Relaxed structures from a DFT study of these cases:
- HfI4 adsorbed on a full inhibitor layer of bis(dimethylamino)dimethylsilane (bound by SiMe2(NMe2)2 + H* → SiC4H12N* + C2H7N; 1.7 per nm²) on amorphous HfO2 with 6.7 OH per nm²
- the reaction O-H* + HfI4 → O-HfI3* + HI at a full inhibitor layer of bis(dimethylamino)dimethylsilane (bound by SiMe2(NMe2)2 + H* → SiC4H12N* + C2H7N; 1.7 per nm²) on amorphous HfO2 with 6.7 OH per nm²
- the reaction O-[C4H12NSi]* + HfI4 → O-HfI3* + [C4H12NSi]I at a full inhibitor layer of bis(dimethylamino)dimethylsilane (bound by SiMe2(NMe2)2 + H* → SiC4H12N* + C2H7N; 1.7 per nm²) on amorphous HfO2 with 6.7 OH per nm²
- HfI4 adsorbed on a full inhibitor layer of bis(dimethylamino)dimethylsilane (bound by SiMe2(NMe2)2 + H* → SiC4H12N* + C2H7N; 1.7 per nm²), less one molecule per cell, on amorphous HfO2 with 6.7 OH per nm²
- the reaction O-H* + HfI4 → O-HfI3* + HI at a full inhibitor layer of bis(dimethylamino)dimethylsilane (bound by SiMe2(NMe2)2 + H* → SiC4H12N* + C2H7N; 1.7 per nm²), less one molecule per cell, on amorphous HfO2 with 6.7 OH per nm²
- the reaction O-[C4H12NSi]* + HfI4 → O-HfI3* + [C4H12NSi]I at a full inhibitor layer of bis(dimethylamino)dimethylsilane (bound by SiMe2(NMe2)2 + H* → SiC4H12N* + C2H7N; 1.7 per nm²), less one molecule per cell, on amorphous HfO2 with 6.7 OH per nm²

They can include metastable forms and reference structures, such as a clean host or a free molecule. Learned potentials proposed many of the starting structures, and made any amorphous part.

A slab (C8H36Hf29I4N2O63Si2), relaxed in r2SCAN+rVV10 with the first 49 atoms held:
144
Lattice="11.0452 0 0 -0.3012 10.8186 0 0 0 32.5" pbc="T T F"
H 3.936 6.808 6
O 4.147 7.473 6.655
H 0.503 1.544 7.021
H 2.618 3.776 7.005
O 1.034 0.885 7.479
O 1.971 3.436 7.627
H 6.892 8.544 7.691
O 1.544 9.102 7.869
O 9.528 8.735 8.066
Hf 3.057 7.979 8.209
H 4.377 10.627 8.22
O 2.018 6.307 8.3
O 4.565 9.685 8.312
O 6.901 8.257 8.61
Hf -0.088 9.996 8.559
O 10.165 4.413 8.75
Hf 2.333 1.742 8.914
O 4.261 1.958 8.916
Hf 1.026 4.792 8.981
H 6.879 6.044 8.958
O 9.872 0.572 9.287
O 6.962 5.309 9.578
O 7.571 2.533 9.751
Hf 8.725 8.243 9.782
O 1.72 0.124 9.932
Hf 5.617 9.168 10.042
O 1.548 3.061 10.13
Hf 8.717 4.309 10.109
O 3.958 7.954 10.117
Hf 5.618 2.347 10.356
O 9.403 6.454 10.389
O 10.53 9.066 10.431
O 5.564 0.263 10.567
Hf 8.797 1.012 10.78
O 7.66 9.826 10.836
O 0.983 5.385 10.872
O 5.046 4.194 10.951
O 6.887 7.56 10.973
O 9.74 2.813 11.216
Hf 6.206 5.764 11.69
O 1.466 8.172 11.661
Hf 0.733 10.249 11.7
Hf -0.152 6.857 11.828
Hf 0.517 3.438 11.92
O 7.726 4.499 11.956
O 4.279 2.079 12.061
O 6.846 1.814 12.203
Hf 3.387 7.977 12.179
O 5.192 9.052 12.168
O 9.969 0.173 12.263
O 4.18 6.119 12.345
O 0.996 1.488 12.353
O 2.788 10.183 12.546
Hf 5.156 0.3 12.629
O 10.292 5.039 12.6
Hf 7.385 8.699 12.742
Hf 4.039 3.969 12.816
O 9.407 8.103 12.792
O 2.075 3.962 13.149
O 6.75 6.893 13.468
O 6.7 10.465 13.481
Hf 7.494 3.144 13.594
O 5.807 4.291 13.61
O 0.456 9.912 13.732
O 0.38 6.879 13.916
Hf 10.797 1.065 13.996
O -0.056 3.157 14.225
O 3.019 8.124 14.24
O 8.87 1.737 14.262
O 4.443 0.114 14.517
Hf 10.238 5.159 14.586
Hf 10.16 8.603 14.748
O 8.292 4.712 14.821
O 7.94 8.771 14.843
Hf 2.261 10.089 14.758
H 5.79 4.905 14.924
O 3.876 2.814 14.981
Hf 7.908 0.15 15.132
O 1.575 1.222 15.091
O 6.567 1.889 15.059
Hf 1.882 3.328 15.121
O 3.227 5.229 15.053
Hf 7.44 6.709 15.372
Hf 1.938 6.808 15.363
O 9.626 10.525 15.398
O 9.476 6.849 15.632
O 0.762 5.049 15.824
O 5.873 5.364 15.842
O 0.998 8.631 15.86
Hf 4.895 1.41 16.004
O 6.21 10.764 16.685
O 3.156 10.717 16.76
Hf 4.191 4.826 16.855
H 6.071 9.838 16.949
O 6.7 7.643 16.994
O 2.423 3.606 17.208
O 2.962 6.602 17.17
O 5.017 2.93 17.429
H 1.701 4.162 17.531
H 6.141 7.138 17.601
H 0.156 10.195 17.638
H 7.577 4.477 17.797
H 2.988 7.394 17.774
H 0.895 1.063 17.904
H 8.12 2.819 18.053
H 5.623 3.011 18.242
C 1.027 0.045 18.283
Si 2.536 10.496 18.267
C 7.831 3.744 18.567
O 5.042 5.501 18.563
N 2.862 8.843 18.824
H 4.953 9.122 18.76
H 8.699 4.106 19.135
H 3.4 1.875 19.221
H 0.867 8.292 19.218
I 8.417 9.517 19.159
H 0.618 0.008 19.293
H 4.775 0.784 19.428
N 6.669 3.497 19.424
C 4.197 8.674 19.408
C 3.685 0.847 19.454
H 4.431 7.609 19.492
C 1.843 8.265 19.703
H 7.268 1.547 19.92
Si 5.755 4.935 19.905
H 7.655 6.519 19.871
H 2.088 7.217 19.912
C 6.953 2.471 20.42
H 4.285 9.132 20.404
H 3.366 0.626 20.478
C 6.923 6.197 20.615
H 1.77 8.785 20.672
H 3.877 3.586 20.81
H 6.062 2.246 21.005
H 6.39 7.089 20.959
H 7.759 2.765 21.108
C 4.487 4.42 21.166
H 3.817 5.263 21.356
H 7.469 5.788 21.469
Hf 8.85 9.834 21.748
I 10.667 1.179 22.14
H 4.933 4.134 22.121
I 10.138 7.706 22.711
I 6.49 10.147 22.96

A slab (C8H36Hf29I4N2O63Si2), relaxed in r2SCAN+rVV10 with the first 49 atoms held:
144
Lattice="11.0452 0 0 -0.3012 10.8186 0 0 0 32.5" pbc="T T F"
H 3.936 6.808 6
O 4.147 7.473 6.655
H 0.503 1.544 7.021
H 2.618 3.776 7.005
O 1.034 0.885 7.479
O 1.971 3.436 7.627
H 6.892 8.544 7.691
O 1.544 9.102 7.869
O 9.528 8.735 8.066
Hf 3.057 7.979 8.209
H 4.377 10.627 8.22
O 2.018 6.307 8.3
O 4.565 9.685 8.312
O 6.901 8.257 8.61
Hf -0.088 9.996 8.559
O 10.165 4.413 8.75
Hf 2.333 1.742 8.914
O 4.261 1.958 8.916
Hf 1.026 4.792 8.981
H 6.879 6.044 8.958
O 9.872 0.572 9.287
O 6.962 5.309 9.578
O 7.571 2.533 9.751
Hf 8.725 8.243 9.782
O 1.72 0.124 9.932
Hf 5.617 9.168 10.042
O 1.548 3.061 10.13
Hf 8.717 4.309 10.109
O 3.958 7.954 10.117
Hf 5.618 2.347 10.356
O 9.403 6.454 10.389
O 10.53 9.066 10.431
O 5.564 0.263 10.567
Hf 8.797 1.012 10.78
O 7.66 9.826 10.836
O 0.983 5.385 10.872
O 5.046 4.194 10.951
O 6.887 7.56 10.973
O 9.74 2.813 11.216
Hf 6.206 5.764 11.69
O 1.466 8.172 11.661
Hf 0.733 10.249 11.7
Hf -0.152 6.857 11.828
Hf 0.517 3.438 11.92
O 7.726 4.499 11.956
O 4.279 2.079 12.061
O 6.846 1.814 12.203
Hf 3.387 7.977 12.179
O 5.192 9.052 12.168
O 9.966 0.173 12.264
O 4.179 6.119 12.343
O 0.995 1.488 12.352
O 2.789 10.184 12.548
Hf 5.152 0.299 12.633
O 10.292 5.038 12.6
Hf 7.384 8.702 12.739
Hf 4.04 3.969 12.814
O 9.41 8.102 12.79
O 2.075 3.967 13.148
O 6.751 6.896 13.466
O 6.696 10.466 13.483
Hf 7.491 3.145 13.595
O 5.806 4.294 13.609
O 0.456 9.911 13.732
O 0.384 6.875 13.915
Hf 10.793 1.066 13.995
O -0.056 3.156 14.222
O 3.019 8.121 14.239
O 8.867 1.74 14.27
O 4.448 0.094 14.53
Hf 10.237 5.157 14.585
Hf 10.16 8.603 14.743
O 8.292 4.713 14.819
O 7.945 8.773 14.835
Hf 2.257 10.085 14.764
H 5.784 4.924 14.915
O 3.874 2.796 14.964
Hf 7.907 0.148 15.135
O 1.57 1.221 15.091
O 6.558 1.887 15.059
Hf 1.885 3.321 15.115
O 3.232 5.227 15.057
Hf 7.442 6.722 15.372
Hf 1.939 6.805 15.361
O 9.626 10.525 15.394
O 9.479 6.85 15.627
O 0.762 5.046 15.826
O 5.867 5.382 15.833
O 1.002 8.627 15.857
Hf 4.889 1.406 16.006
O 6.232 10.777 16.706
O 3.12 10.729 16.774
Hf 4.194 4.839 16.862
O 6.714 7.669 16.989
H 6.127 9.851 16.989
O 2.43 3.612 17.196
O 2.957 6.601 17.18
O 5.016 2.938 17.425
H 7.536 4.506 17.449
H 1.702 4.188 17.472
H 6.138 7.174 17.586
H 8.157 2.881 17.678
H 0.106 10.014 17.703
H 2.987 7.397 17.779
H 0.741 0.918 17.855
H 5.698 3.038 18.172
C 7.911 3.812 18.202
Si 2.479 10.491 18.272
C 0.644 10.755 18.292
O 5.092 5.519 18.544
H 8.832 4.215 18.642
H 4.95 9.2 18.721
N 2.871 8.852 18.836
H 3.257 1.907 19.205
N 6.876 3.562 19.21
H 0.908 8.229 19.286
H 0.256 10.753 19.314
H 7.767 6.713 19.401
C 4.225 8.724 19.385
C 3.565 0.89 19.458
H 4.658 0.861 19.454
H 4.495 7.667 19.462
H 7.586 1.634 19.648
C 1.898 8.239 19.743
Si 6.011 5.003 19.778
H 2.189 7.202 19.945
C 7.314 2.559 20.171
I 0.647 3.967 20.255
C 7.234 6.319 20.271
H 4.32 9.182 20.38
H 3.234 0.677 20.481
H 8.2 2.885 20.739
H 1.832 8.757 20.713
H 6.733 7.161 20.755
H 6.52 2.33 20.88
H 4.323 3.618 20.95
H 7.974 5.925 20.975
C 4.943 4.48 21.21
H 4.269 5.301 21.471
I 10.145 0.278 22.073
H 5.519 4.23 22.104
Hf 0.063 2.719 22.53
I 9.3 4.159 23.862
I 2.302 2.513 23.952

A slab (C8H36Hf29I4N2O63Si2), relaxed in r2SCAN+rVV10 with the first 49 atoms held:
144
Lattice="11.0452 0 0 -0.3012 10.8186 0 0 0 32.5" pbc="T T F"
H 3.936 6.808 6
O 4.147 7.473 6.655
H 0.503 1.544 7.021
H 2.618 3.776 7.005
O 1.034 0.885 7.479
O 1.971 3.436 7.627
H 6.892 8.544 7.691
O 1.544 9.102 7.869
O 9.528 8.735 8.066
Hf 3.057 7.979 8.209
H 4.377 10.627 8.22
O 2.018 6.307 8.3
O 4.565 9.685 8.312
O 6.901 8.257 8.61
Hf -0.088 9.996 8.559
O 10.165 4.413 8.75
Hf 2.333 1.742 8.914
O 4.261 1.958 8.916
Hf 1.026 4.792 8.981
H 6.879 6.044 8.958
O 9.872 0.572 9.287
O 6.962 5.309 9.578
O 7.571 2.533 9.751
Hf 8.725 8.243 9.782
O 1.72 0.124 9.932
Hf 5.617 9.168 10.042
O 1.548 3.061 10.13
Hf 8.717 4.309 10.109
O 3.958 7.954 10.117
Hf 5.618 2.347 10.356
O 9.403 6.454 10.389
O 10.53 9.066 10.431
O 5.564 0.263 10.567
Hf 8.797 1.012 10.78
O 7.66 9.826 10.836
O 0.983 5.385 10.872
O 5.046 4.194 10.951
O 6.887 7.56 10.973
O 9.74 2.813 11.216
Hf 6.206 5.764 11.69
O 1.466 8.172 11.661
Hf 0.733 10.249 11.7
Hf -0.152 6.857 11.828
Hf 0.517 3.438 11.92
O 7.726 4.499 11.956
O 4.279 2.079 12.061
O 6.846 1.814 12.203
Hf 3.387 7.977 12.179
O 5.192 9.052 12.168
O 9.967 0.17 12.263
O 4.179 6.117 12.341
O 0.993 1.486 12.351
O 2.789 10.181 12.546
Hf 5.156 0.3 12.629
O 10.294 5.037 12.6
Hf 7.386 8.699 12.742
Hf 4.038 3.977 12.808
O 9.407 8.101 12.793
O 2.078 3.942 13.151
O 6.748 6.892 13.467
O 6.697 10.462 13.484
Hf 7.495 3.14 13.596
O 5.804 4.281 13.608
O 0.457 9.911 13.733
O 0.381 6.878 13.915
Hf 10.797 1.064 13.996
O -0.06 3.155 14.227
O 3.022 8.125 14.24
O 8.87 1.734 14.261
O 4.435 0.133 14.515
Hf 10.237 5.158 14.586
Hf 10.162 8.6 14.749
O 8.292 4.709 14.819
O 7.942 8.769 14.844
Hf 2.261 10.09 14.759
H 5.796 4.9 14.914
O 3.883 2.832 15.043
O 3.224 5.227 15.036
Hf 7.91 0.146 15.133
O 1.577 1.222 15.09
O 6.572 1.885 15.069
Hf 1.878 3.327 15.128
Hf 7.439 6.707 15.372
Hf 1.94 6.806 15.361
O 9.628 10.523 15.4
O 9.476 6.848 15.634
O 0.761 5.048 15.823
O 5.878 5.356 15.834
O 0.998 8.628 15.86
Hf 4.905 1.399 16.022
O 6.216 10.749 16.686
Hf 4.194 4.793 16.831
O 3.161 10.703 16.762
O 6.692 7.636 16.992
H 6.081 9.821 16.951
O 2.41 3.606 17.215
O 2.965 6.577 17.161
O 5.026 2.91 17.451
H 1.7 4.176 17.541
H 6.128 7.125 17.591
H 0.162 10.255 17.628
H 7.573 4.463 17.791
H 3.005 7.364 17.767
H 0.944 1.102 17.95
H 8.14 2.821 18.089
C 1.047 0.069 18.296
H 5.629 3.003 18.263
Si 2.548 10.481 18.272
O 5.045 5.487 18.537
C 7.836 3.754 18.578
N 2.847 8.822 18.822
H 4.944 9.068 18.823
H 8.698 4.142 19.138
H 0.837 8.273 19.128
I 8.435 9.523 19.132
H 3.453 1.843 19.241
H 0.632 0.011 19.303
H 4.814 0.729 19.431
N 6.676 3.508 19.439
C 4.16 8.628 19.444
C 3.724 0.808 19.463
H 4.373 7.559 19.525
C 1.794 8.23 19.65
H 2.026 7.177 19.844
Si 5.746 4.945 19.893
H 7.639 6.537 19.861
H 7.294 1.574 19.967
H 4.225 9.076 20.446
H 3.409 0.582 20.487
C 6.969 2.502 20.452
C 6.899 6.223 20.601
H 1.687 8.73 20.626
H 3.866 3.596 20.791
H 6.36 7.117 20.927
H 6.079 2.278 21.038
H 7.771 2.813 21.137
C 4.468 4.437 21.146
H 3.791 5.278 21.319
H 7.436 5.826 21.467
Hf 8.817 9.83 21.732
H 4.903 4.163 22.11
I 10.631 1.168 22.166
I 10.102 7.704 22.702
I 6.437 10.119 22.912

A slab (C8H36Hf28N2O63Si2), relaxed in r2SCAN+rVV10 with the first 49 atoms held:
139
Lattice="11.0452 0 0 -0.3012 10.8186 0 0 0 30" pbc="T T F"
H 3.936 6.808 6
O 4.147 7.473 6.655
H 0.503 1.544 7.021
H 2.618 3.776 7.005
O 1.034 0.885 7.479
O 1.971 3.436 7.627
H 6.892 8.544 7.691
O 1.544 9.102 7.87
O 9.528 8.735 8.066
Hf 3.057 7.979 8.209
H 4.377 10.627 8.22
O 2.018 6.307 8.3
O 4.565 9.685 8.312
O 6.901 8.257 8.61
Hf -0.088 9.996 8.559
O 10.165 4.413 8.75
Hf 2.333 1.742 8.914
O 4.261 1.958 8.916
Hf 1.026 4.792 8.981
H 6.879 6.044 8.958
O 9.872 0.572 9.287
O 6.962 5.309 9.578
O 7.571 2.533 9.751
Hf 8.725 8.243 9.782
O 1.72 0.124 9.932
Hf 5.617 9.168 10.042
O 1.548 3.061 10.13
Hf 8.717 4.309 10.109
O 3.958 7.954 10.117
Hf 5.618 2.347 10.356
O 9.403 6.454 10.389
O 10.53 9.066 10.431
O 5.564 0.263 10.567
Hf 8.797 1.012 10.78
O 7.66 9.826 10.836
O 0.983 5.385 10.872
O 5.046 4.194 10.951
O 6.887 7.56 10.973
O 9.74 2.813 11.216
Hf 6.206 5.764 11.69
O 1.466 8.172 11.661
Hf 0.733 10.249 11.7
Hf -0.152 6.857 11.828
Hf 0.517 3.438 11.92
O 7.726 4.499 11.956
O 4.279 2.079 12.061
O 6.846 1.814 12.203
Hf 3.387 7.977 12.179
O 5.192 9.052 12.168
O 9.974 0.177 12.262
O 1.003 1.493 12.359
O 4.181 6.123 12.352
Hf 5.148 0.297 12.631
O 10.291 5.041 12.6
O 2.786 10.191 12.555
Hf 7.38 8.705 12.74
Hf 4.04 3.952 12.827
O 9.405 8.108 12.787
O 2.07 4.001 13.148
O 6.749 6.899 13.469
O 6.696 10.471 13.481
Hf 7.496 3.156 13.586
O 5.812 4.307 13.611
O 0.457 9.916 13.735
O 0.376 6.895 13.915
Hf 10.797 1.072 14
O -0.053 3.16 14.225
O 3.011 8.117 14.236
O 8.869 1.745 14.266
O 4.463 0.052 14.542
Hf 10.241 5.168 14.584
Hf 10.15 8.606 14.737
O 3.867 2.759 14.843
O 8.293 4.717 14.822
O 7.944 8.777 14.834
Hf 2.252 10.084 14.767
H 5.777 4.908 14.948
Hf 7.909 0.155 15.132
O 1.564 1.228 15.111
O 6.564 1.907 15.053
Hf 1.88 3.342 15.118
O 3.234 5.207 15.112
Hf 7.437 6.715 15.371
Hf 1.933 6.811 15.371
O 9.625 10.53 15.395
O 9.474 6.856 15.628
O 0.781 5.064 15.794
O 5.865 5.368 15.863
O 1.008 8.634 15.864
Hf 4.882 1.433 15.953
O 6.231 10.802 16.699
O 3.106 10.789 16.799
Hf 4.177 4.9 16.909
O 6.72 7.67 16.987
H 6.114 9.875 16.973
O 2.466 3.582 17.184
O 3.012 6.684 17.165
O 4.973 2.94 17.427
H 8.121 2.877 17.548
H 7.662 4.567 17.479
H 6.157 7.179 17.6
H 2.745 2.811 17.688
H 3.031 7.489 17.759
H 0.126 9.933 17.772
H 0.691 0.846 17.881
H 5.71 3.049 18.122
C 7.966 3.773 18.16
Si 2.487 10.494 18.291
C 0.644 10.705 18.341
H 8.922 4.045 18.627
O 5.123 5.53 18.591
H 5.001 9.282 18.694
N 2.935 8.867 18.831
N 6.913 3.534 19.151
H 7.879 6.65 19.313
H 0.995 8.2 19.309
H 4.637 0.95 19.427
H 3.143 1.882 19.45
H 4.604 7.714 19.397
C 4.303 8.764 19.353
H 0.267 10.712 19.367
C 3.552 0.871 19.523
H 7.474 1.537 19.473
C 1.994 8.208 19.743
Si 6.099 4.985 19.768
H 2.303 7.169 19.897
C 7.283 2.447 20.052
C 7.359 6.286 20.203
H 4.398 9.196 20.36
H 3.332 0.52 20.537
H 8.195 2.672 20.624
H 6.882 7.15 20.674
H 1.95 8.696 20.729
H 6.477 2.24 20.753
H 8.106 5.898 20.901
H 4.436 3.641 21.028
C 5.102 4.477 21.255
H 4.478 5.319 21.566
H 5.724 4.195 22.108

A slab (C8H36Hf29I4N2O63Si2), relaxed in r2SCAN+rVV10 with the first 49 atoms held:
144
Lattice="11.0452 0 0 -0.3012 10.8186 0 0 0 32.5" pbc="T T F"
H 3.936 6.808 6
O 4.147 7.473 6.655
H 0.503 1.544 7.021
H 2.618 3.776 7.005
O 1.034 0.885 7.479
O 1.971 3.436 7.627
H 6.892 8.544 7.691
O 1.544 9.102 7.869
O 9.528 8.735 8.066
Hf 3.057 7.979 8.209
H 4.377 10.627 8.22
O 2.018 6.307 8.3
O 4.565 9.685 8.312
O 6.901 8.257 8.61
Hf -0.088 9.996 8.559
O 10.165 4.413 8.75
Hf 2.333 1.742 8.914
O 4.261 1.958 8.916
Hf 1.026 4.792 8.981
H 6.879 6.044 8.958
O 9.872 0.572 9.287
O 6.962 5.309 9.578
O 7.571 2.533 9.751
Hf 8.725 8.243 9.782
O 1.72 0.124 9.932
Hf 5.617 9.168 10.042
O 1.548 3.061 10.13
Hf 8.717 4.309 10.109
O 3.958 7.954 10.117
Hf 5.618 2.347 10.356
O 9.403 6.454 10.389
O 10.53 9.066 10.431
O 5.564 0.263 10.567
Hf 8.797 1.012 10.78
O 7.66 9.826 10.836
O 0.983 5.385 10.872
O 5.046 4.194 10.951
O 6.887 7.56 10.973
O 9.74 2.813 11.216
Hf 6.206 5.764 11.69
O 1.466 8.172 11.661
Hf 0.733 10.249 11.7
Hf -0.152 6.857 11.828
Hf 0.517 3.438 11.92
O 7.726 4.499 11.956
O 4.279 2.079 12.061
O 6.846 1.814 12.203
Hf 3.387 7.977 12.179
O 5.192 9.052 12.168
O 9.972 0.16 12.25
O 0.994 1.483 12.342
O 4.165 6.116 12.336
Hf 5.153 0.301 12.646
O 10.283 5.046 12.601
O 2.789 10.183 12.551
Hf 7.386 8.711 12.745
Hf 4.032 3.981 12.808
O 9.423 8.095 12.8
O 2.077 3.937 13.168
O 6.726 6.911 13.467
O 6.695 10.467 13.499
Hf 7.465 3.134 13.596
O 5.787 4.296 13.615
O 0.454 9.902 13.722
O 0.426 6.849 13.934
Hf 10.779 1.061 13.975
O 8.864 1.73 14.211
O -0.049 3.158 14.195
O 3.095 8.137 14.255
O 4.44 0.134 14.539
Hf 10.174 5.108 14.577
O 8.233 4.747 14.722
Hf 10.167 8.59 14.748
Hf 2.267 10.109 14.729
O 7.957 8.775 14.834
O 3.893 2.828 15.049
H 5.792 4.907 14.975
Hf 7.924 0.16 15.146
O 1.575 1.211 15.06
O 6.591 1.898 15.092
Hf 1.884 3.253 15.138
O 3.239 5.219 15.072
Hf 1.99 6.825 15.335
Hf 7.414 6.709 15.357
O 9.64 10.521 15.377
O 9.451 6.824 15.56
O 0.726 5.098 15.849
O 1.074 8.662 15.846
O 5.877 5.335 15.901
Hf 4.954 1.402 16.091
O 6.232 10.717 16.697
Hf 4.199 4.539 16.826
O 3.053 10.803 16.781
O 6.618 7.723 16.92
H 6.167 9.774 16.946
O 2.307 3.581 17.188
O 2.457 6.309 17.333
H 4.182 8.609 17.326
H -0.022 10.53 17.313
O 4.961 2.8 17.514
I 9.758 3.229 17.512
H 6.083 7.17 17.499
Hf 1.078 5.016 17.878
C 0.766 0.096 18.207
H 2.016 8.285 18.216
Si 2.274 10.681 18.2
H 0.572 1.17 18.265
C 4.035 8.542 18.401
O 4.783 5.4 18.574
H 4.207 7.518 18.721
N 2.639 8.923 18.738
H 7.893 5.256 18.779
I 10.487 7.216 18.779
H 4.72 9.232 18.898
H 7.394 2.94 18.957
H 0.004 10.45 19.081
H 3.246 1.92 19.243
H 5.129 2.98 19.319
C 3.393 0.872 19.515
H 7.443 6.789 19.499
H 4.465 0.68 19.593
C 7.423 5.707 19.656
C 7.015 2.67 19.937
Si 5.681 5.181 19.881
H 6.9 1.586 19.99
N 5.688 3.31 20.141
C 2.383 8.682 20.184
H 2.407 7.609 20.373
H 2.923 0.719 20.489
H 8.07 5.501 20.512
H 1.404 9.068 20.457
I 1.46 4.203 20.626
H 7.713 2.999 20.705
H 3.159 9.184 20.76
H 0.186 2.141 21.207
H 4.982 7.04 21.252
C 5.096 2.871 21.429
C 4.961 5.956 21.404
H 5.125 1.785 21.489
H 4.064 3.211 21.497
H 3.929 5.665 21.6
I 10.49 0.817 21.868
H 5.681 3.289 22.246
H 5.564 5.752 22.291

A slab (C8H35Hf29I3N2O63Si2), relaxed in r2SCAN+rVV10 with the first 49 atoms held:
142
Lattice="11.0452 0 0 -0.3012 10.8186 0 0 0 32.5" pbc="T T F"
H 3.936 6.808 6
O 4.147 7.473 6.655
H 0.503 1.544 7.021
H 2.618 3.776 7.005
O 1.034 0.885 7.479
O 1.971 3.436 7.627
H 6.892 8.544 7.691
O 1.544 9.102 7.869
O 9.528 8.735 8.066
Hf 3.057 7.979 8.209
H 4.377 10.627 8.22
O 2.018 6.307 8.3
O 4.565 9.685 8.312
O 6.901 8.257 8.61
Hf -0.088 9.996 8.559
O 10.165 4.413 8.75
Hf 2.333 1.742 8.914
O 4.261 1.958 8.916
Hf 1.026 4.792 8.981
H 6.879 6.044 8.958
O 9.872 0.572 9.287
O 6.962 5.309 9.578
O 7.571 2.533 9.751
Hf 8.725 8.243 9.782
O 1.72 0.124 9.932
Hf 5.617 9.168 10.042
O 1.548 3.061 10.13
Hf 8.717 4.309 10.109
O 3.958 7.954 10.117
Hf 5.618 2.347 10.356
O 9.403 6.454 10.389
O 10.53 9.066 10.431
O 5.564 0.263 10.567
Hf 8.797 1.012 10.78
O 7.66 9.826 10.836
O 0.983 5.385 10.872
O 5.046 4.194 10.951
O 6.887 7.56 10.973
O 9.74 2.813 11.216
Hf 6.206 5.764 11.69
O 1.466 8.172 11.661
Hf 0.733 10.249 11.7
Hf -0.152 6.857 11.828
Hf 0.517 3.438 11.92
O 7.726 4.499 11.956
O 4.279 2.079 12.061
O 6.846 1.814 12.203
Hf 3.387 7.977 12.179
O 5.192 9.052 12.168
O 9.975 0.161 12.25
O 0.997 1.484 12.346
O 4.168 6.122 12.339
Hf 5.152 0.302 12.647
O 10.284 5.049 12.607
O 2.788 10.187 12.555
Hf 7.384 8.712 12.746
Hf 4.032 3.974 12.817
O 9.424 8.096 12.804
O 2.07 3.96 13.159
O 6.729 6.915 13.467
O 6.693 10.468 13.502
Hf 7.47 3.141 13.59
O 5.795 4.308 13.605
O 0.455 9.899 13.725
O 0.431 6.854 13.938
Hf 10.779 1.06 13.979
O 8.864 1.731 14.212
O -0.048 3.157 14.198
O 3.092 8.135 14.255
O 4.448 0.121 14.546
Hf 10.18 5.11 14.584
O 8.239 4.748 14.728
Hf 10.165 8.592 14.748
Hf 2.269 10.111 14.731
O 7.958 8.778 14.836
O 3.885 2.817 14.955
H 5.787 4.92 14.953
Hf 7.921 0.166 15.147
O 1.573 1.207 15.062
O 6.59 1.914 15.086
Hf 1.89 3.25 15.121
O 3.248 5.231 15.057
Hf 1.99 6.826 15.338
Hf 7.421 6.711 15.359
O 9.638 10.524 15.383
O 9.459 6.827 15.564
O 0.733 5.103 15.854
O 5.87 5.353 15.878
O 1.089 8.664 15.859
Hf 4.937 1.446 16.064
O 6.231 10.757 16.704
O 3.354 0.017 16.785
Hf 4.192 4.622 16.836
O 6.662 7.701 16.952
H 6.155 9.821 16.967
O 2.321 3.563 17.158
O 2.518 6.251 17.338
H 4.191 8.627 17.275
O 4.929 2.856 17.475
I 9.761 3.235 17.507
H 6.14 7.138 17.536
H -0.02 10.414 17.471
Hf 1.099 4.977 17.887
H 0.6 1.186 18.168
H 2.034 8.311 18.199
Si 2.309 10.701 18.217
C 0.799 0.117 18.274
C 4.063 8.554 18.352
O 4.895 5.476 18.551
H 4.242 7.529 18.665
N 2.674 8.932 18.72
H 7.245 2.94 18.769
I 10.543 7.217 18.766
H 4.757 9.241 18.84
H 8.004 5.259 18.907
H 0.076 10.616 19.229
H 3.275 1.922 19.284
H 5.05 3.04 19.351
H 4.548 0.708 19.533
C 3.468 0.873 19.521
H 7.557 6.783 19.644
H 6.83 1.593 19.843
C 6.968 2.674 19.784
C 7.498 5.699 19.768
Si 5.731 5.223 19.889
N 5.683 3.345 20.121
C 2.444 8.659 20.163
H 2.482 7.583 20.33
H 3.058 0.686 20.515
H 7.748 2.988 20.474
H 1.463 9.025 20.455
I 1.507 4.146 20.595
H 8.088 5.451 20.654
H 3.223 9.159 20.737
H 5.014 7.074 21.256
C 5.191 2.906 21.448
C 4.956 5.989 21.39
H 5.186 1.818 21.489
H 3.908 5.721 21.524
H 4.182 3.281 21.608
H 5.861 3.29 22.216
H 5.506 5.755 22.303
